Relaxed structures from a DFT study of interstitial C at the Σ7 (321)[-111] symmetric tilt grain boundary in CsCl-type NiAl

They can include metastable forms and reference structures, such as a clean host or a free molecule. Learned potentials proposed many of the starting structures, and made any amorphous part.

A bicrystal and its third vector (Al102CNi102), relaxed in r2SCAN:
205
Lattice="8.267 -6.1864 -0.0014 6.6136 6.1864 -0.0108 -0.0217 -0.0229 26.518" pbc="T T T"
Ni 4.894 -1.063 0.629
Ni 9.855 -1.069 0.619
Al 2.42 -1.02 0.635
Al 7.38 -1.022 0.633
Al 12.34 -1.028 0.622
Ni 6.55 5.118 0.621
Al 7.405 -4.951 1.082
Al 4.095 1.242 1.091
Al 9.056 1.241 1.088
Ni 1.613 1.285 1.21
Ni 6.574 1.287 1.193
Ni 11.534 1.282 1.182
Ni 6.437 -2.784 2.074
Ni 11.398 -2.782 2.076
Al 4.001 -2.745 2.147
Al 8.961 -2.746 2.147
Al 5.657 3.441 2.144
Ni 8.094 3.406 2.078
Al 0.772 -0.505 2.814
Ni 3.268 -0.475 2.789
Al 5.731 -0.502 2.806
Ni 8.226 -0.47 2.787
Al 10.69 -0.501 2.795
Ni 13.187 -0.472 2.77
Ni 8.145 -4.514 3.533
Ni 4.837 1.672 3.529
Ni 9.801 1.677 3.527
Al 12.291 1.669 3.548
Al 2.372 1.669 3.566
Al 7.333 1.671 3.56
Al 7.347 -2.289 4.326
Al 12.306 -2.289 4.323
Al 9.003 3.899 4.33
Ni 4.891 -2.301 4.362
Ni 9.837 -2.292 4.362
Ni 6.538 3.89 4.374
Ni 1.576 -0.088 5.097
Al 4.05 -0.087 5.108
Ni 6.534 -0.088 5.082
Al 9.012 -0.077 5.103
Ni 11.494 -0.08 5.07
Al 13.971 -0.084 5.083
Ni 6.524 -4.06 5.858
Al 9.002 -4.072 5.856
Ni 3.217 2.124 5.868
Al 5.691 2.109 5.855
Ni 8.177 2.133 5.867
Al 10.653 2.121 5.864
Ni 3.237 -1.863 6.641
Al 5.711 -1.852 6.646
Ni 8.207 -1.87 6.62
Al 10.68 -1.844 6.633
Ni 4.905 4.32 6.617
Al 7.374 4.344 6.666
Al 7.326 0.349 7.345
Al 12.281 0.361 7.345
Ni 8.117 -5.827 7.384
Al 2.358 0.349 7.366
Ni 4.831 0.341 7.405
Ni 9.79 0.351 7.399
Al 4.047 2.567 8.149
Ni 4.869 -3.579 8.21
Al 7.35 -3.616 8.157
Ni 9.839 -3.574 8.186
Ni 6.507 2.574 8.163
Al 8.999 2.574 8.155
Ni 6.605 -1.427 8.922
Ni 11.566 -1.422 8.91
Al 4.077 -1.391 8.987
Al 9.046 -1.398 8.983
Al 5.746 4.795 8.969
Ni 8.245 4.785 9.036
Al 8.958 -5.407 9.587
Al 5.659 0.725 9.645
Al 10.611 0.729 9.627
Ni 3.133 0.813 9.603
Ni 8.078 0.762 9.597
Ni 13.029 0.796 9.596
Ni 4.91 3.031 10.428
Al 7.409 3.025 10.433
Ni 9.886 3.004 10.422
Ni 8.227 -3.154 10.451
Al 10.703 -3.055 10.495
Al 5.738 -3.044 10.516
Al 7.458 -1.024 11.443
Al 12.42 -1.002 11.431
Ni 6.767 5.183 11.362
Al 2.578 -1.039 11.461
Al 7.377 -5.012 11.735
Ni 1.606 1.23 11.709
Al 4.082 1.199 11.736
Al 9.032 1.182 11.737
Ni 11.504 1.254 11.714
Ni 6.554 1.258 11.757
Ni 10.034 -0.978 11.886
Ni 5.09 -0.947 11.992
Al 5.773 3.325 12.737
Al 4.089 -2.975 12.786
Ni 6.622 -3.01 12.839
Al 9.064 -2.962 12.793
Ni 11.591 -2.999 12.813
Ni 8.251 3.214 12.779
C 14.02 -0.542 13.018
Al 12.461 0.9 13.843
Ni 8.337 -5.087 13.884
Al 2.527 1.016 13.878
Al 7.481 0.98 13.879
Ni 9.985 0.997 13.874
Ni 5.003 1.054 13.882
Al 7.417 4.941 14.349
Ni 3.279 -1.324 14.412
Al 5.779 -1.279 14.389
Al 10.716 -1.306 14.384
Ni 13.15 -1.441 14.527
Ni 8.252 -1.331 14.481
Ni 8.395 2.762 15.295
Ni 6.724 -3.476 15.354
Al 9.174 -3.465 15.426
Ni 3.422 2.726 15.381
Al 5.873 2.692 15.408
Al 10.834 2.691 15.389
Ni 1.655 0.447 16.024
Ni 6.614 0.434 16.037
Ni 11.591 0.431 16.03
Al 4.148 0.453 16.055
Al 9.111 0.471 16.055
Al 14.072 0.479 16.104
Al 2.538 -1.704 16.819
Ni 5.023 -1.725 16.802
Al 7.49 -1.714 16.836
Ni 9.979 -1.707 16.818
Ni 6.69 4.479 16.787
Al 12.452 -1.719 16.869
Al 5.83 -3.936 17.607
Al 2.523 2.245 17.608
Ni 4.995 2.239 17.648
Al 7.491 2.253 17.576
Ni 9.953 2.267 17.618
Ni 8.296 -3.915 17.668
Ni 3.346 0.036 18.339
Ni 8.296 0.049 18.331
Al 0.863 0.045 18.358
Al 5.823 0.032 18.356
Ni 13.25 0.05 18.364
Al 10.778 0.05 18.36
Al 4.177 -2.156 19.141
Ni 11.613 -2.166 19.145
Al 5.834 4.034 19.13
Ni 8.308 4.023 19.116
Ni 6.655 -2.17 19.154
Al 9.137 -2.144 19.154
Al 7.461 -4.379 19.931
Ni 9.929 -4.355 19.888
Al 4.154 1.804 19.911
Ni 6.628 1.824 19.875
Al 9.117 1.811 19.899
Ni 11.589 1.827 19.888
Al 2.546 -0.397 20.627
Al 7.509 -0.392 20.628
Al 12.467 -0.395 20.63
Ni 5.043 -0.39 20.68
Ni 10.004 -0.379 20.674
Ni 6.696 5.801 20.67
Al 5.826 -2.605 21.436
Al 10.785 -2.601 21.428
Al 7.481 3.584 21.413
Ni 8.306 -2.639 21.478
Ni 5.001 3.542 21.462
Ni 9.962 3.543 21.461
Ni 6.573 -4.805 22.213
Al 9.09 -4.837 22.247
Ni 3.263 1.383 22.181
Al 5.786 1.351 22.239
Ni 8.225 1.385 22.18
Al 10.745 1.353 22.244
Ni 1.797 -0.827 22.882
Al 4.217 -0.77 22.916
Ni 6.756 -0.822 22.881
Al 9.177 -0.77 22.919
Ni 11.716 -0.822 22.878
Al 5.872 5.409 22.904
Ni 4.954 -3.069 23.696
Ni 9.914 -3.075 23.689
Ni 6.61 3.115 23.683
Al 7.438 -3.16 23.766
Al 4.134 3.015 23.758
Al 9.093 3.014 23.758
Al 2.412 0.973 24.683
Al 7.365 0.976 24.69
Al 12.319 0.977 24.698
Ni 3.311 -1.296 25.009
Ni 8.273 -1.293 25.012
Ni 13.234 -1.291 24.998
Al 5.8 -1.244 25.007
Al 10.759 -1.248 24.998
Al 7.454 4.942 24.997
Ni 8.109 -5.269 25.1
Ni 4.803 0.909 25.156
Ni 9.76 0.908 25.153
Al 9.087 -3.296 26.033
Al 5.78 2.902 26.036
Al 10.741 2.901 26.034
Ni 6.561 -3.257 26.073
Ni 3.251 2.928 26.068
Ni 8.211 2.931 26.069
